Relaxed structures from a DFT study of Al at the (21-31) twin boundary in hcp Ru

They can include metastable forms and reference structures, such as a clean host or a free molecule. Learned potentials proposed many of the starting structures, and made any amorphous part.

A periodic cell (AlRu167), relaxed in r2SCAN with the first 24 atoms held:
168
Lattice="8.6692 6.1701 0 -6.474 6.1701 0 0 0 24.8674" pbc="T T T"
Ru -2.416 6.273 0.571
Ru 2.632 6.273 0.571
Ru 7.68 6.273 0.571
Ru -1.919 2.56 0.914
Ru 3.129 2.56 0.914
Ru 1.702 8.73 0.914
Ru -0.534 4.715 1.592
Ru 4.514 4.715 1.592
Ru 3.087 10.885 1.592
Ru 0.551 2.303 1.689
Ru -0.875 8.473 1.689
Ru 4.173 8.473 1.689
Ru -2.361 2.955 23.524
Ru 2.687 2.955 23.524
Ru -3.431 5.287 23.465
Ru 1.617 5.287 23.465
Ru 6.665 5.287 23.465
Ru 1.261 9.125 23.524
Ru 0.234 3.251 24.295
Ru -1.192 9.421 24.295
Ru 3.856 9.421 24.295
Ru -5.105 6.892 24.648
Ru -0.057 6.892 24.648
Ru 4.99 6.892 24.648
Ru -3.016 4.412 2.405
Ru 2.031 4.411 2.406
Ru 0.605 10.581 2.404
Ru -4.115 6.793 2.515
Ru 0.932 6.793 2.514
Ru 5.98 6.792 2.514
Ru -0.16 0.362 3.264
Ru -1.586 6.531 3.264
Ru 3.462 6.531 3.265
Ru -1.245 2.757 3.478
Ru 3.804 2.757 3.48
Ru 2.378 8.927 3.48
Ru 1.275 2.464 4.165
Ru -0.15 8.633 4.163
Ru 4.899 8.634 4.162
Ru -4.862 4.869 4.261
Ru 0.186 4.868 4.264
Ru 5.234 4.867 4.262
Ru -2.339 4.577 4.998
Ru 2.71 4.578 4.997
Ru 1.283 10.748 4.998
Ru -3.405 6.975 5.142
Ru 1.643 6.975 5.142
Ru 6.692 6.975 5.142
Ru 0.544 0.514 5.864
Ru -0.883 6.685 5.861
Ru 4.166 6.684 5.861
Ru -0.531 2.935 6.031
Ru -1.958 9.106 6.026
Ru 3.089 9.104 6.024
Ru 1.997 2.622 6.74
Ru 0.57 8.794 6.739
Ru 5.621 8.792 6.742
Ru -4.132 5.045 6.887
Ru 0.913 5.044 6.883
Ru 5.962 5.042 6.886
Ru -1.608 4.759 7.637
Ru 3.438 4.757 7.638
Ru 2.014 10.926 7.636
Ru -2.661 7.151 7.766
Ru 2.386 7.15 7.761
Ru 7.432 7.15 7.767
Ru -5.199 6.861 8.486
Ru -0.146 6.856 8.489
Ru 4.903 6.858 8.483
Ru 0.194 3.11 8.61
Ru -1.24 9.277 8.605
Ru 3.813 9.273 8.601
Ru -2.307 2.809 9.286
Ru 2.743 2.808 9.288
Ru 1.318 8.972 9.286
Ru -3.446 5.192 9.53
Ru 1.606 5.177 9.548
Ru 6.656 5.186 9.539
Ru -0.933 4.916 10.264
Ru 4.123 4.897 10.276
Ru 2.696 11.074 10.265
Ru -0.546 1.117 10.373
Ru -1.968 7.297 10.377
Ru 3.09 7.277 10.363
Ru -4.479 7.072 11.036
Ru 0.581 7.061 11.028
Ru 5.631 7.061 11.041
Ru 0.907 3.241 11.099
Ru -0.487 9.388 11.097
Ru 4.566 9.399 11.079
Ru -1.644 2.939 11.9
Ru 3.36 2.933 11.865
Ru 1.982 9.09 11.854
Ru 7.3 5.436 12.203
Ru -2.839 5.454 12.217
Ru 2.23 5.466 12.197
Ru -5.49 6.034 13.005
Ru -0.48 6.044 13.004
Ru 4.609 6.056 13.005
Ru -0.918 9.773 13.345
Ru 4.102 9.764 13.349
Al 0.553 3.669 13.46
Ru -0.92 1.416 14.003
Ru -2.313 7.629 14.021
Ru 2.724 7.605 14.009
Ru -1.992 3.884 14.093
Ru 3.105 3.863 14.129
Ru 1.642 10.027 14.119
Ru 1.625 1.734 14.816
Ru 0.161 7.928 14.835
Ru 5.197 7.928 14.841
Ru -3.788 5.54 14.948
Ru 6.325 5.562 14.94
Ru 1.27 5.567 14.993
Ru -1.264 5.802 15.689
Ru 3.798 5.811 15.697
Ru 2.358 11.973 15.693
Ru -0.175 3.421 15.909
Ru -1.601 9.583 15.92
Ru 3.442 9.585 15.917
Ru -2.701 3.707 16.587
Ru 2.35 3.706 16.589
Ru 0.922 9.879 16.596
Ru -3.031 7.467 16.692
Ru 2.013 7.472 16.685
Ru 7.063 7.476 16.677
Ru 0.916 1.594 17.417
Ru -0.52 7.767 17.427
Ru 4.538 7.765 17.433
Ru -4.492 5.367 17.568
Ru 0.554 5.363 17.567
Ru 5.603 5.369 17.577
Ru -1.968 5.657 18.295
Ru 3.078 5.66 18.292
Ru 1.652 11.831 18.29
Ru -0.89 3.238 18.448
Ru 4.154 3.242 18.456
Ru 2.729 9.41 18.458
Ru -3.421 3.551 19.166
Ru 1.625 3.551 19.167
Ru 0.198 9.721 19.168
Ru -3.766 7.302 19.316
Ru 1.283 7.306 19.318
Ru 6.33 7.305 19.316
Ru 0.183 1.42 20.064
Ru -1.244 7.588 20.066
Ru 3.803 7.587 20.066
Ru -5.236 5.197 20.195
Ru -0.19 5.196 20.198
Ru 4.858 5.196 20.194
Ru -2.705 5.491 20.911
Ru 2.343 5.491 20.912
Ru 7.391 5.49 20.912
Ru -1.617 3.075 21.029
Ru 3.43 3.074 21.032
Ru 2.004 9.242 21.031
Ru 0.882 3.368 21.716
Ru -0.545 9.541 21.717
Ru 4.502 9.541 21.717
Ru -4.457 7.16 21.966
Ru 0.59 7.16 21.967
Ru 5.638 7.161 21.967
Ru -0.499 1.277 22.695
Ru -1.926 7.446 22.698
Ru 3.122 7.446 22.698
Ru -0.889 5.059 22.794
Ru 4.16 5.06 22.797
Ru 2.733 11.23 22.796

A periodic cell (AlRu167), relaxed in r2SCAN with the first 24 atoms held:
168
Lattice="8.6692 6.1701 0 -6.474 6.1701 0 0 0 24.8674" pbc="T T T"
Ru -2.416 6.273 0.571
Ru 2.632 6.273 0.571
Ru 7.68 6.273 0.571
Ru -1.919 2.56 0.914
Ru 3.129 2.56 0.914
Ru 1.702 8.73 0.914
Ru -0.534 4.715 1.592
Ru 4.514 4.715 1.592
Ru 3.087 10.885 1.592
Ru 0.551 2.303 1.689
Ru -0.875 8.473 1.689
Ru 4.173 8.473 1.689
Ru -2.361 2.955 23.524
Ru 2.687 2.955 23.524
Ru -3.431 5.287 23.465
Ru 1.617 5.287 23.465
Ru 6.665 5.287 23.465
Ru 1.261 9.125 23.524
Ru 0.234 3.251 24.295
Ru -1.192 9.421 24.295
Ru 3.856 9.421 24.295
Ru -5.105 6.892 24.648
Ru -0.057 6.892 24.648
Ru 4.99 6.892 24.648
Ru -3.016 4.411 2.403
Ru 2.032 4.411 2.401
Ru 0.606 10.582 2.403
Ru -4.115 6.794 2.512
Ru 0.934 6.791 2.514
Ru 5.98 6.792 2.514
Ru -0.161 0.359 3.26
Ru -1.584 6.529 3.259
Ru 3.464 6.531 3.262
Ru -1.243 2.753 3.479
Ru 3.804 2.754 3.479
Ru 2.377 8.925 3.48
Ru 1.279 2.461 4.17
Ru -0.151 8.631 4.165
Ru 4.897 8.629 4.164
Ru -4.861 4.865 4.261
Ru 0.19 4.864 4.256
Ru 5.234 4.864 4.26
Ru -2.338 4.575 4.998
Ru 2.715 4.572 5.001
Ru 1.284 10.745 4.994
Ru -3.401 6.972 5.14
Ru 1.64 6.977 5.145
Ru 6.693 6.972 5.138
Ru 0.549 0.512 5.868
Ru -0.873 6.675 5.857
Ru 4.168 6.673 5.87
Ru -0.533 2.93 6.027
Ru -1.957 9.098 6.031
Ru 3.094 9.102 6.021
Ru 1.996 2.626 6.72
Ru 0.578 8.79 6.731
Ru 5.622 8.789 6.736
Ru -4.131 5.04 6.886
Ru 0.915 5.034 6.887
Ru 5.971 5.033 6.883
Ru -1.607 4.75 7.631
Ru 3.437 4.77 7.612
Ru 2.024 10.934 7.64
Ru -2.637 7.124 7.764
Ru 2.384 7.149 7.764
Ru 7.427 7.147 7.764
Ru -5.213 6.837 8.483
Ru 4.899 6.843 8.485
Ru -0.156 6.858 8.483
Ru 0.165 3.118 8.609
Ru -1.2 9.255 8.588
Ru 3.818 9.27 8.601
Al 2.769 2.815 9.21
Ru -2.313 2.807 9.288
Ru 1.33 8.97 9.287
Ru -3.441 5.192 9.542
Ru 6.654 5.181 9.535
Ru 1.6 5.193 9.55
Ru -0.906 4.879 10.262
Ru 4.141 4.922 10.3
Ru 2.698 11.068 10.274
Ru -0.542 1.112 10.366
Ru -1.934 7.269 10.361
Ru 3.083 7.297 10.37
Ru -4.466 7.089 11.023
Ru 0.589 7.052 11.037
Ru 5.619 7.051 11.024
Ru 0.967 3.2 11.098
Ru -0.484 9.387 11.088
Ru 4.564 9.398 11.091
Ru 3.394 2.942 11.817
Ru -1.656 2.92 11.86
Ru 1.96 9.098 11.865
Ru -2.801 5.451 12.219
Ru 2.25 5.457 12.222
Ru 7.297 5.46 12.216
Ru -5.478 6.064 12.993
Ru -0.444 6.082 13.002
Ru 4.613 6.065 13.016
Ru 0.466 3.644 13.347
Ru -0.919 9.779 13.348
Ru 4.117 9.782 13.352
Ru -0.887 1.462 14.02
Ru -2.317 7.629 14.028
Ru 2.734 7.631 14.03
Ru -1.992 3.869 14.123
Ru 3.068 3.862 14.101
Ru 1.646 10.046 14.122
Ru 1.59 1.764 14.827
Ru 0.167 7.936 14.838
Ru 5.213 7.932 14.84
Ru -3.789 5.554 14.947
Ru 1.262 5.554 14.943
Ru 6.314 5.555 14.949
Ru -1.27 5.816 15.694
Ru 3.778 5.809 15.692
Ru 2.355 11.986 15.692
Ru -0.181 3.417 15.904
Ru -1.611 9.588 15.904
Ru 3.44 9.59 15.914
Ru -2.701 3.715 16.598
Ru 2.344 3.715 16.589
Ru 0.918 9.884 16.595
Ru -3.039 7.479 16.691
Ru 2.01 7.479 16.692
Ru 7.058 7.479 16.693
Ru 0.913 1.601 17.426
Ru -0.515 7.771 17.427
Ru 4.534 7.767 17.428
Ru -4.498 5.374 17.574
Ru 0.55 5.373 17.571
Ru 5.598 5.372 17.571
Ru -1.972 5.663 18.291
Ru 3.075 5.662 18.291
Ru 1.649 11.833 18.292
Ru -0.893 3.243 18.459
Ru 4.153 3.243 18.455
Ru 2.728 9.413 18.457
Ru -3.425 3.554 19.169
Ru 1.623 3.555 19.166
Ru 0.196 9.725 19.168
Ru -3.768 7.307 19.316
Ru 1.28 7.307 19.316
Ru 6.328 7.307 19.316
Ru 0.181 1.421 20.067
Ru -1.246 7.591 20.067
Ru 3.802 7.591 20.067
Ru -5.239 5.199 20.195
Ru -0.191 5.199 20.194
Ru 4.856 5.198 20.195
Ru -2.707 5.493 20.913
Ru 2.341 5.493 20.913
Ru 7.389 5.493 20.912
Ru -1.619 3.076 21.032
Ru 3.429 3.076 21.031
Ru 2.003 9.246 21.033
Ru 0.88 3.372 21.717
Ru -0.546 9.542 21.717
Ru 4.501 9.542 21.718
Ru -4.458 7.162 21.968
Ru 0.589 7.162 21.968
Ru 5.637 7.162 21.969
Ru -0.5 1.278 22.697
Ru -1.926 7.447 22.697
Ru 3.121 7.447 22.697
Ru -0.889 5.06 22.796
Ru 4.159 5.06 22.796
Ru 2.733 11.231 22.796

A slab (AlRu167, net moment 7.7 μB), relaxed in r2SCAN with the first 24 atoms held:
168
Lattice="8.6692 6.1701 0 -6.474 6.1701 0 0 0 36.56" pbc="T T F"
Ru -3.426 5.297 16.71
Ru 1.621 5.297 16.71
Ru 6.669 5.297 16.71
Ru -2.357 2.965 16.772
Ru 2.691 2.965 16.772
Ru 1.265 9.135 16.772
Ru 0.242 3.263 17.549
Ru -1.184 9.433 17.549
Ru 3.864 9.433 17.549
Ru -5.107 6.9 17.895
Ru -0.059 6.9 17.895
Ru 4.989 6.9 17.895
Ru -2.416 6.271 18.692
Ru 2.632 6.271 18.692
Ru 7.679 6.271 18.692
Ru -1.924 2.556 19.03
Ru 3.123 2.556 19.03
Ru 1.697 8.726 19.03
Ru -0.541 4.71 19.712
Ru 4.506 4.71 19.712
Ru 3.08 10.88 19.712
Ru 0.541 2.297 19.809
Ru -0.885 8.467 19.809
Ru 4.162 8.467 19.809
Ru -0.655 5.937 6.498
Ru -5.609 5.97 6.5
Ru 4.499 5.991 6.491
Al 0.624 3.589 6.622
Ru -0.827 9.743 6.619
Ru 4.193 9.749 6.624
Ru -1.917 3.995 7.234
Ru 3.157 3.93 7.266
Ru 1.689 10.107 7.256
Ru -0.925 1.524 7.419
Ru -2.322 7.701 7.424
Ru 2.736 7.699 7.41
Ru 1.663 1.763 8.086
Ru 0.225 7.914 8.105
Ru 5.252 7.921 8.113
Ru -3.78 5.56 8.203
Ru 1.25 5.567 8.236
Ru 6.318 5.573 8.195
Ru 3.782 5.813 8.937
Ru 2.351 11.987 8.941
Ru -1.261 5.829 8.974
Ru -0.175 3.431 9.133
Ru -1.58 9.581 9.085
Ru 3.451 9.579 9.081
Ru -2.71 3.722 9.816
Ru 2.344 3.731 9.81
Ru 0.919 9.894 9.818
Ru -3.038 7.489 9.99
Ru 2.007 7.483 9.97
Ru 7.057 7.487 9.964
Ru 0.913 1.615 10.691
Ru -0.523 7.786 10.698
Ru 4.532 7.786 10.705
Ru -4.491 5.388 10.824
Ru 0.56 5.382 10.832
Ru 5.6 5.383 10.832
Ru -1.966 5.671 11.564
Ru 3.079 5.671 11.559
Ru 1.654 11.844 11.555
Ru -0.889 3.257 11.694
Ru 4.158 3.263 11.704
Ru 2.729 9.43 11.706
Ru -3.418 3.568 12.401
Ru 1.632 3.565 12.405
Ru 0.201 9.74 12.402
Ru -3.767 7.313 12.571
Ru 1.284 7.321 12.573
Ru 6.329 7.316 12.573
Ru 0.183 1.432 13.313
Ru -1.244 7.601 13.315
Ru 3.804 7.599 13.315
Ru -5.233 5.206 13.445
Ru -0.185 5.206 13.449
Ru 4.863 5.206 13.444
Ru -2.701 5.504 14.169
Ru 2.347 5.505 14.167
Ru 7.395 5.503 14.168
Ru -1.617 3.085 14.277
Ru 3.431 3.085 14.283
Ru 2.004 9.254 14.28
Ru 0.882 3.381 14.97
Ru -0.544 9.553 14.972
Ru 4.503 9.552 14.97
Ru -4.457 7.173 15.224
Ru 0.591 7.173 15.222
Ru 5.639 7.174 15.22
Ru -0.497 1.286 15.953
Ru -0.885 5.069 16.049
Ru 4.163 5.07 16.049
Ru -1.923 7.455 15.956
Ru 3.125 7.455 15.956
Ru 2.737 11.24 16.049
Ru -3.024 4.407 20.518
Ru 2.024 4.407 20.519
Ru 0.597 10.577 20.518
Ru -4.125 6.786 20.627
Ru 0.923 6.786 20.627
Ru 5.971 6.786 20.627
Ru -0.169 0.355 21.377
Ru -1.596 6.526 21.377
Ru 3.452 6.525 21.377
Ru -1.253 2.749 21.593
Ru 3.794 2.749 21.593
Ru 2.368 8.919 21.593
Ru 1.266 2.454 22.278
Ru -0.16 8.624 22.278
Ru 4.888 8.624 22.278
Ru -4.869 4.862 22.37
Ru 0.178 4.862 22.37
Ru 5.226 4.862 22.37
Ru -2.346 4.566 23.112
Ru 2.702 4.566 23.111
Ru 1.276 10.736 23.111
Ru -3.411 6.968 23.261
Ru 1.637 6.968 23.261
Ru 6.685 6.968 23.261
Ru 0.539 0.504 23.982
Ru -0.888 6.674 23.982
Ru 4.16 6.674 23.982
Ru -0.538 2.925 24.152
Ru -1.965 9.095 24.152
Ru 3.083 9.095 24.152
Ru 1.99 2.623 24.86
Ru 0.563 8.793 24.859
Ru 5.611 8.793 24.86
Ru -4.138 5.031 24.992
Ru 0.91 5.031 24.992
Ru 5.958 5.031 24.991
Ru -1.613 4.742 25.731
Ru 3.435 4.742 25.731
Ru 2.008 10.912 25.731
Ru -2.683 7.146 25.862
Ru 2.365 7.146 25.862
Ru 7.413 7.146 25.862
Ru -5.206 6.845 26.582
Ru -0.158 6.845 26.582
Ru 4.89 6.845 26.582
Ru 0.179 3.086 26.747
Ru -1.247 9.256 26.747
Ru 3.801 9.256 26.747
Ru -2.333 2.772 27.479
Ru 2.715 2.772 27.479
Ru 1.289 8.942 27.479
Ru -3.43 5.179 27.615
Ru 1.618 5.179 27.615
Ru 6.666 5.179 27.615
Ru -0.52 1.114 28.45
Ru -0.904 4.925 28.359
Ru 4.144 4.925 28.359
Ru -1.946 7.284 28.45
Ru 3.101 7.284 28.45
Ru 2.718 11.095 28.359
Ru -4.483 7.058 29.141
Ru 0.565 7.058 29.141
Ru 5.612 7.058 29.141
Ru 0.951 3.299 29.302
Ru -0.476 9.469 29.303
Ru 4.572 9.469 29.302
Ru -1.595 2.935 29.937
Ru 3.453 2.935 29.937
Ru 2.026 9.105 29.937
Ru -2.725 5.341 30.063
Ru 2.322 5.341 30.063
Ru 7.37 5.342 30.063

A slab (AlRu168, net moment 7.1 μB), relaxed in r2SCAN with the first 24 atoms held:
169
Lattice="8.6692 6.1701 0 -6.474 6.1701 0 0 0 36.56" pbc="T T F"
Ru -3.426 5.297 16.71
Ru 1.621 5.297 16.71
Ru 6.669 5.297 16.71
Ru -2.357 2.965 16.772
Ru 2.691 2.965 16.772
Ru 1.265 9.135 16.772
Ru 0.242 3.263 17.549
Ru -1.184 9.433 17.549
Ru 3.864 9.433 17.549
Ru -5.107 6.9 17.895
Ru -0.059 6.9 17.895
Ru 4.989 6.9 17.895
Ru -2.416 6.271 18.692
Ru 2.632 6.271 18.692
Ru 7.679 6.271 18.692
Ru -1.924 2.556 19.03
Ru 3.123 2.556 19.03
Ru 1.697 8.726 19.03
Ru -0.541 4.71 19.712
Ru 4.506 4.71 19.712
Ru 3.08 10.88 19.712
Ru 0.541 2.297 19.809
Ru -0.885 8.467 19.809
Ru 4.162 8.467 19.809
Al 1.967 5.746 5.818
Ru 4.495 5.994 6.447
Ru -5.606 5.993 6.49
Ru -0.549 5.998 6.467
Ru 0.562 3.57 6.585
Ru -0.876 9.746 6.613
Ru 4.211 9.761 6.619
Ru -1.926 3.935 7.249
Ru 3.103 3.895 7.244
Ru 1.699 10.116 7.259
Ru -0.897 1.526 7.42
Ru -2.311 7.686 7.429
Ru 2.713 7.71 7.383
Ru 1.642 1.759 8.104
Ru 0.209 7.936 8.118
Ru 5.254 7.912 8.094
Ru -3.779 5.568 8.197
Ru 6.334 5.557 8.213
Ru 1.242 5.566 8.268
Ru 3.794 5.82 8.918
Ru 2.362 11.987 8.943
Ru -1.27 5.819 8.952
Ru -0.162 3.419 9.075
Ru -1.582 9.58 9.094
Ru 3.468 9.59 9.094
Ru -2.693 3.727 9.813
Ru 2.352 3.725 9.815
Ru 0.924 9.894 9.815
Ru -3.037 7.489 9.978
Ru 2.014 7.49 9.97
Ru 7.053 7.483 9.974
Ru 0.91 1.619 10.695
Ru -0.513 7.786 10.699
Ru 4.528 7.785 10.695
Ru -4.49 5.384 10.825
Ru 0.556 5.379 10.841
Ru 5.601 5.386 10.82
Ru -1.969 5.668 11.56
Ru 3.082 5.672 11.553
Ru 1.654 11.844 11.558
Ru -0.889 3.26 11.707
Ru 4.159 3.261 11.706
Ru 2.734 9.433 11.708
Ru -3.418 3.567 12.401
Ru 1.627 3.565 12.408
Ru 0.205 9.741 12.403
Ru -3.766 7.316 12.572
Ru 1.285 7.318 12.573
Ru 6.328 7.316 12.57
Ru 0.183 1.428 13.315
Ru -1.243 7.601 13.315
Ru 3.806 7.6 13.315
Ru -5.232 5.206 13.443
Ru -0.184 5.207 13.447
Ru 4.862 5.207 13.443
Ru -2.699 5.504 14.166
Ru 2.348 5.504 14.166
Ru 7.394 5.505 14.166
Ru -1.617 3.084 14.279
Ru 3.431 3.085 14.282
Ru 2.005 9.255 14.282
Ru 0.882 3.382 14.97
Ru -0.544 9.554 14.971
Ru 4.504 9.553 14.97
Ru -4.456 7.172 15.223
Ru 0.592 7.173 15.221
Ru 5.64 7.173 15.223
Ru -0.496 1.286 15.954
Ru 4.164 5.069 16.048
Ru -1.922 7.455 15.955
Ru 3.126 7.455 15.954
Ru 2.738 11.24 16.048
Ru -0.885 5.07 16.052
Ru -3.024 4.407 20.518
Ru 2.024 4.407 20.518
Ru 0.597 10.577 20.519
Ru -4.125 6.786 20.627
Ru 0.923 6.786 20.627
Ru 5.97 6.786 20.627
Ru -0.169 0.355 21.377
Ru -1.595 6.525 21.377
Ru 3.452 6.526 21.377
Ru -1.253 2.749 21.593
Ru 3.795 2.749 21.593
Ru 2.368 8.919 21.593
Ru 1.266 2.454 22.278
Ru -0.16 8.624 22.278
Ru 4.888 8.624 22.278
Ru -4.869 4.862 22.37
Ru 0.179 4.862 22.37
Ru 5.226 4.862 22.37
Ru -2.346 4.566 23.111
Ru 2.702 4.566 23.111
Ru 1.276 10.736 23.111
Ru -3.411 6.968 23.261
Ru 1.637 6.968 23.261
Ru 6.685 6.968 23.261
Ru 0.539 0.504 23.982
Ru -0.888 6.674 23.982
Ru 4.16 6.674 23.982
Ru -0.538 2.925 24.152
Ru -1.965 9.095 24.152
Ru 3.083 9.095 24.152
Ru 1.99 2.623 24.859
Ru 0.563 8.793 24.859
Ru 5.611 8.793 24.86
Ru -4.138 5.031 24.991
Ru 0.91 5.031 24.991
Ru 5.958 5.031 24.991
Ru -1.613 4.742 25.731
Ru 3.435 4.742 25.731
Ru 2.008 10.912 25.731
Ru -2.683 7.146 25.862
Ru 2.365 7.146 25.862
Ru 7.413 7.146 25.862
Ru -5.206 6.845 26.582
Ru -0.158 6.845 26.582
Ru 4.89 6.845 26.582
Ru 0.179 3.086 26.747
Ru -1.247 9.256 26.747
Ru 3.801 9.256 26.747
Ru -2.333 2.772 27.479
Ru 2.715 2.772 27.479
Ru 1.288 8.942 27.479
Ru -3.43 5.178 27.615
Ru 1.618 5.178 27.615
Ru 6.666 5.178 27.615
Ru -0.52 1.114 28.449
Ru -0.904 4.925 28.359
Ru 4.144 4.925 28.359
Ru -1.946 7.284 28.449
Ru 3.101 7.284 28.45
Ru 2.718 11.095 28.359
Ru -4.483 7.058 29.141
Ru 0.565 7.058 29.141
Ru 5.612 7.058 29.141
Ru 0.951 3.299 29.302
Ru -0.476 9.469 29.302
Ru 4.572 9.469 29.302
Ru -1.595 2.935 29.937
Ru 3.453 2.935 29.937
Ru 2.026 9.105 29.937
Ru -2.725 5.341 30.063
Ru 2.322 5.341 30.063
Ru 7.37 5.341 30.063

A slab (AlRu167, net moment 6.8 μB), relaxed in r2SCAN with the first 24 atoms held:
168
Lattice="8.6692 6.1701 0 -6.474 6.1701 0 0 0 36.56" pbc="T T F"
Ru -3.426 5.297 16.71
Ru 1.621 5.297 16.71
Ru 6.669 5.297 16.71
Ru -2.357 2.965 16.772
Ru 2.691 2.965 16.772
Ru 1.265 9.135 16.772
Ru 0.242 3.263 17.549
Ru -1.184 9.433 17.549
Ru 3.864 9.433 17.549
Ru -5.107 6.9 17.895
Ru -0.059 6.9 17.895
Ru 4.989 6.9 17.895
Ru -2.416 6.271 18.692
Ru 2.632 6.271 18.692
Ru 7.679 6.271 18.692
Ru -1.924 2.556 19.03
Ru 3.123 2.556 19.03
Ru 1.697 8.726 19.03
Ru -0.541 4.71 19.712
Ru 4.506 4.71 19.712
Ru 3.08 10.88 19.712
Ru 0.541 2.297 19.809
Ru -0.885 8.467 19.809
Ru 4.162 8.467 19.809
Ru -5.607 5.982 6.497
Ru -0.56 5.982 6.497
Ru 4.488 5.982 6.497
Ru 0.576 3.576 6.624
Ru -0.851 9.746 6.624
Ru 4.197 9.746 6.624
Ru -1.929 3.941 7.256
Ru 3.119 3.941 7.256
Ru 1.692 10.111 7.256
Ru -0.891 1.531 7.421
Ru -2.317 7.701 7.421
Ru 2.73 7.701 7.421
Ru 1.646 1.752 8.11
Ru 0.22 7.923 8.11
Ru 5.267 7.923 8.11
Ru -3.785 5.565 8.199
Ru 1.263 5.565 8.199
Ru 6.31 5.565 8.199
Ru -1.263 5.819 8.944
Ru 3.785 5.819 8.944
Ru 2.359 11.989 8.944
Ru -0.165 3.411 9.081
Ru -1.591 9.581 9.081
Ru 3.457 9.581 9.081
Ru -2.7 3.725 9.815
Ru 2.347 3.725 9.815
Ru 0.921 9.895 9.815
Ru -3.04 7.486 9.979
Ru 2.008 7.486 9.979
Ru 7.055 7.486 9.979
Ru 0.909 1.616 10.703
Ru -0.517 7.786 10.702
Ru 4.53 7.786 10.703
Ru -4.491 5.386 10.828
Ru 0.556 5.386 10.828
Ru 5.604 5.386 10.828
Ru -1.967 5.671 11.559
Ru 3.081 5.671 11.559
Ru 1.655 11.841 11.559
Ru -0.89 3.261 11.707
Ru 4.158 3.26 11.707
Ru 2.732 9.431 11.707
Ru -3.419 3.568 12.402
Ru 1.629 3.568 12.402
Ru 0.202 9.739 12.402
Ru -3.765 7.316 12.572
Ru 1.283 7.316 12.572
Ru 6.331 7.316 12.572
Ru 0.184 1.429 13.315
Ru -1.242 7.599 13.315
Ru 3.806 7.599 13.315
Ru -5.232 5.205 13.444
Ru -0.184 5.205 13.444
Ru 4.863 5.205 13.444
Ru -2.7 5.505 14.168
Ru 2.348 5.504 14.168
Ru 7.395 5.504 14.168
Ru -1.617 3.084 14.281
Ru 3.431 3.084 14.281
Ru 2.004 9.254 14.281
Ru 0.882 3.382 14.972
Ru -0.545 9.553 14.972
Ru 4.503 9.552 14.972
Ru -4.456 7.173 15.224
Ru 0.592 7.173 15.223
Ru 5.639 7.173 15.223
Ru -0.496 1.285 15.957
Ru -0.884 5.07 16.048
Ru 4.163 5.07 16.049
Ru -1.922 7.455 15.956
Ru 3.125 7.455 15.957
Ru 2.737 11.24 16.049
Ru -3.023 4.407 20.519
Ru 2.024 4.406 20.522
Ru 0.597 10.577 20.518
Ru -4.125 6.786 20.628
Ru 0.923 6.786 20.632
Ru 5.971 6.786 20.627
Ru -0.169 0.355 21.378
Ru -1.595 6.525 21.38
Ru 3.453 6.526 21.377
Ru -1.253 2.75 21.594
Ru 3.794 2.748 21.594
Ru 2.368 8.919 21.593
Ru 1.266 2.455 22.279
Ru -0.158 8.625 22.279
Ru 4.888 8.623 22.276
Ru -4.869 4.86 22.372
Ru 0.179 4.861 22.376
Ru 5.226 4.862 22.37
Ru -2.346 4.567 23.113
Ru 2.701 4.568 23.109
Ru 1.277 10.736 23.109
Ru -3.411 6.969 23.26
Ru 1.637 6.969 23.26
Ru 6.684 6.968 23.261
Ru 0.539 0.504 23.98
Ru -0.886 6.674 23.981
Ru 4.158 6.674 23.984
Ru -0.542 2.927 24.148
Ru 3.085 9.099 24.148
Ru -1.962 9.096 24.151
Ru 1.989 2.625 24.86
Ru 0.569 8.788 24.862
Ru 5.609 8.795 24.86
Ru -4.14 5.029 24.992
Ru 0.915 5.035 25.003
Ru 5.961 5.029 24.991
Ru -1.618 4.744 25.731
Ru 3.44 4.739 25.735
Ru 2.013 10.907 25.731
Ru -2.686 7.15 25.865
Ru 2.372 7.137 25.888
Ru 7.411 7.141 25.858
Ru -5.203 6.848 26.582
Ru 4.895 6.845 26.577
Ru -0.17 6.852 26.595
Ru -1.249 9.248 26.746
Ru 0.178 3.09 26.75
Ru 3.796 9.245 26.754
Ru -2.336 2.775 27.475
Ru 2.709 2.777 27.474
Ru 1.278 8.945 27.487
Ru -3.43 5.178 27.618
Ru 1.598 5.17 27.565
Ru 6.678 5.183 27.605
Ru -0.908 4.923 28.348
Ru 4.17 4.917 28.341
Ru -0.513 1.119 28.449
Ru -1.96 7.282 28.446
Ru 2.712 11.095 28.357
Ru 3.111 7.294 28.465
Ru -4.478 7.046 29.146
Ru 5.618 7.064 29.131
Ru 0.538 7.072 29.152
Ru 0.904 3.236 29.301
Ru -0.493 9.495 29.308
Ru 4.574 9.468 29.3
Ru -1.612 2.921 29.947
Ru 3.456 2.939 29.93
Ru 2.004 9.128 29.939
Al 2.257 5.321 30.047
Ru -2.718 5.345 30.067
Ru 7.363 5.364 30.066
